Relaxed surfaces of Nb2C (Pnma)

Miller indices refer to the conventional cell with roughly a = 11.0 Å, b = 3.1 Å, c = 5.0 Å. A slab's termination, or an adsorbate's site, needn't be the most stable one. Unless it was free, the lattice is the bulk crystal's, which may come from another functional.

A (211) slab (16 C and 32 Nb atoms), relaxed in r2SCAN:
48
Lattice="5.859 0 0 -2.5931 12.166 0 0 0 24.2045" pbc="T T F"
C -0.261 8.389 7.617
C 0.041 1.746 8.435
Nb 3.77 8.855 8.364
Nb 1.936 2.773 8.513
C 0.95 4.689 8.46
Nb -1.598 11.998 8.453
Nb 2.81 5.705 8.583
Nb 4.033 0.721 8.779
Nb 4.971 3.664 8.819
Nb -0.046 6.68 8.779
Nb 0.709 9.758 8.777
C 3.91 7.245 9.72
C -1.203 10.245 9.672
Nb 2.715 10.804 10.645
Nb 0.305 1.67 10.74
Nb 1.967 7.761 10.684
Nb 1.196 4.705 10.773
C 4.249 0.605 10.891
C -0.71 3.625 10.945
Nb -0.998 8.642 11.131
Nb -0.237 11.696 11.094
Nb 3.259 2.573 11.161
Nb 4.11 5.612 11.161
C 2.218 6.121 12.135
C 2.968 9.135 12.069
Nb 4.521 0.518 13.043
Nb 1.077 9.645 13.044
Nb -0.436 3.56 13.11
Nb 0.325 6.615 13.074
C 3.53 2.486 13.313
C 0.037 11.632 13.26
Nb -1.869 10.552 13.431
Nb 1.616 1.421 13.464
Nb 3.219 7.495 13.52
Nb 2.471 4.453 13.559
C 0.53 5.011 14.532
C 1.277 8.012 14.485
Nb 3.746 2.37 15.426
Nb 4.477 5.499 15.427
Nb -0.626 8.576 15.425
Nb 0.215 11.592 15.386
Nb 2.377 9.552 15.622
Nb -0.016 0.317 15.691
C -1.623 10.567 15.744
C 1.879 1.344 15.769
Nb 0.925 3.258 15.751
Nb 1.416 6.401 15.84
C -0.411 6.868 16.588

A (211) slab with H added as an adsorbate (16 C, 1 H and 32 Nb atoms), relaxed in r2SCAN with the first 31 atoms held:
49
Lattice="5.859 0 0 -2.5931 12.166 0 0 0 24.2045" pbc="T T F"
C -0.261 8.389 6.367
Nb 3.77 8.855 7.114
C 0.041 1.746 7.185
C 0.95 4.689 7.21
Nb -1.598 11.998 7.203
Nb 1.936 2.773 7.263
Nb 2.81 5.705 7.333
Nb 4.033 0.721 7.529
Nb -0.046 6.68 7.529
Nb 0.709 9.758 7.527
Nb 4.971 3.664 7.569
C -1.203 10.245 8.422
C 3.91 7.245 8.47
Nb 1.967 7.761 9.434
Nb 2.715 10.804 9.395
Nb 0.305 1.67 9.49
Nb 1.196 4.705 9.523
C 4.249 0.605 9.641
C -0.71 3.625 9.695
Nb -0.237 11.696 9.844
Nb 3.259 2.573 9.911
Nb 4.11 5.612 9.911
Nb -0.998 8.642 9.881
C 2.968 9.135 10.819
C 2.218 6.121 10.885
Nb 4.521 0.518 11.793
Nb 0.325 6.615 11.824
Nb 1.077 9.645 11.794
Nb -0.436 3.56 11.86
C 0.037 11.632 12.01
C 3.53 2.486 12.063
Nb 1.61 1.424 12.218
Nb -1.866 10.545 12.184
Nb 2.477 4.458 12.299
Nb 3.222 7.491 12.27
C 1.283 8.005 13.236
C 0.534 5.008 13.287
Nb 0.234 11.586 14.132
Nb 3.718 2.381 14.172
Nb 4.474 5.514 14.171
Nb -0.614 8.574 14.179
Nb 2.386 9.54 14.37
Nb 0.007 0.301 14.474
C 1.892 1.335 14.504
Nb 0.937 3.286 14.53
C -1.613 10.556 14.49
Nb 1.422 6.388 14.604
H 5.342 2.081 15.306
C -0.401 6.865 15.341

A (211) slab with H added as an adsorbate (16 C, 1 H and 32 Nb atoms), relaxed in r2SCAN with the first 31 atoms held:
49
Lattice="5.859 0 0 -2.5931 12.166 0 0 0 24.2045" pbc="T T F"
C -0.261 8.389 6.367
Nb 3.77 8.855 7.114
C 0.041 1.746 7.185
C 0.95 4.689 7.21
Nb -1.598 11.998 7.203
Nb 1.936 2.773 7.263
Nb 2.81 5.705 7.333
Nb 4.033 0.721 7.529
Nb -0.046 6.68 7.529
Nb 0.709 9.758 7.527
Nb 4.971 3.664 7.569
C -1.203 10.245 8.422
C 3.91 7.245 8.47
Nb 1.967 7.761 9.434
Nb 2.715 10.804 9.395
Nb 0.305 1.67 9.49
Nb 1.196 4.705 9.523
C 4.249 0.605 9.641
C -0.71 3.625 9.695
Nb -0.237 11.696 9.844
Nb 3.259 2.573 9.911
Nb 4.11 5.612 9.911
Nb -0.998 8.642 9.881
C 2.968 9.135 10.819
C 2.218 6.121 10.885
Nb 4.521 0.518 11.793
Nb 0.325 6.615 11.824
Nb 1.077 9.645 11.794
Nb -0.436 3.56 11.86
C 0.037 11.632 12.01
C 3.53 2.486 12.063
Nb 1.614 1.417 12.209
Nb -1.864 10.55 12.182
Nb 2.477 4.456 12.324
Nb 3.219 7.495 12.258
C 1.283 8.013 13.23
C 0.538 5.02 13.301
Nb 0.228 11.591 14.133
Nb 3.774 2.376 14.188
Nb 4.499 5.521 14.204
Nb -0.616 8.575 14.175
Nb 2.389 9.555 14.36
Nb -0.005 0.289 14.452
C 1.907 1.339 14.51
Nb 0.862 3.198 14.467
C -1.594 10.554 14.5
Nb 1.435 6.427 14.593
H 4.879 3.729 15.193
C -0.383 6.887 15.357

A (211) slab (16 C and 32 Nb atoms), relaxed in HSE06+D4 with the first 31 atoms held:
48
Lattice="5.859 0 0 -2.5931 12.166 0 0 0 24.2045" pbc="T T F"
C -0.261 8.389 6.367
Nb 3.77 8.855 7.114
C 0.041 1.746 7.185
C 0.95 4.689 7.21
Nb -1.598 11.998 7.203
Nb 1.936 2.773 7.263
Nb 2.81 5.705 7.333
Nb 4.033 0.721 7.529
Nb -0.046 6.68 7.529
Nb 0.709 9.758 7.527
Nb 4.971 3.664 7.569
C -1.203 10.245 8.422
C 3.91 7.245 8.47
Nb 1.967 7.761 9.434
Nb 2.715 10.804 9.395
Nb 0.305 1.67 9.49
Nb 1.196 4.705 9.523
C 4.249 0.605 9.641
C -0.71 3.625 9.695
Nb -0.237 11.696 9.844
Nb 3.259 2.573 9.911
Nb 4.11 5.612 9.911
Nb -0.998 8.642 9.881
C 2.968 9.135 10.819
C 2.218 6.121 10.885
Nb 4.521 0.518 11.793
Nb 0.325 6.615 11.824
Nb 1.077 9.645 11.794
Nb -0.436 3.56 11.86
C 0.037 11.632 12.01
C 3.53 2.486 12.063
Nb -1.859 10.557 12.148
Nb 1.628 1.418 12.184
Nb 3.206 7.499 12.242
Nb 2.466 4.456 12.285
C 1.271 8.014 13.201
C 0.543 5.007 13.254
Nb 3.708 2.379 14.147
Nb 4.489 5.523 14.12
Nb -0.622 8.581 14.127
Nb 0.193 11.601 14.106
Nb 2.37 9.562 14.302
Nb -0.017 0.308 14.395
Nb 0.897 3.242 14.443
C -1.628 10.563 14.438
C 1.857 1.348 14.472
Nb 1.409 6.41 14.544
C -0.413 6.872 15.274

A (211) slab with H added as an adsorbate (16 C, 1 H and 32 Nb atoms), relaxed in HSE06+D4 with the first 31 atoms held:
49
Lattice="5.859 0 0 -2.5931 12.166 0 0 0 24.2045" pbc="T T F"
C -0.261 8.389 6.367
Nb 3.77 8.855 7.114
C 0.041 1.746 7.185
C 0.95 4.689 7.21
Nb -1.598 11.998 7.203
Nb 1.936 2.773 7.263
Nb 2.81 5.705 7.333
Nb 4.033 0.721 7.529
Nb -0.046 6.68 7.529
Nb 0.709 9.758 7.527
Nb 4.971 3.664 7.569
C -1.203 10.245 8.422
C 3.91 7.245 8.47
Nb 1.967 7.761 9.434
Nb 2.715 10.804 9.395
Nb 0.305 1.67 9.49
Nb 1.196 4.705 9.523
C 4.249 0.605 9.641
C -0.71 3.625 9.695
Nb -0.237 11.696 9.844
Nb 3.259 2.573 9.911
Nb 4.11 5.612 9.911
Nb -0.998 8.642 9.881
C 2.968 9.135 10.819
C 2.218 6.121 10.885
Nb 4.521 0.518 11.793
Nb 0.325 6.615 11.824
Nb 1.077 9.645 11.794
Nb -0.436 3.56 11.86
C 0.037 11.632 12.01
C 3.53 2.486 12.063
Nb -1.854 10.552 12.149
Nb 1.623 1.424 12.189
Nb 3.21 7.495 12.241
Nb 2.473 4.461 12.277
C 1.28 8.009 13.2
C 0.549 5.006 13.259
Nb 3.684 2.389 14.139
Nb 4.494 5.534 14.123
Nb -0.606 8.581 14.135
Nb 0.212 11.595 14.105
Nb 2.38 9.552 14.303
Nb 0.002 0.297 14.412
C -1.619 10.554 14.434
C 1.867 1.34 14.452
Nb 0.92 3.282 14.481
Nb 1.415 6.402 14.561
H 5.331 2.078 15.211
C -0.397 6.875 15.284
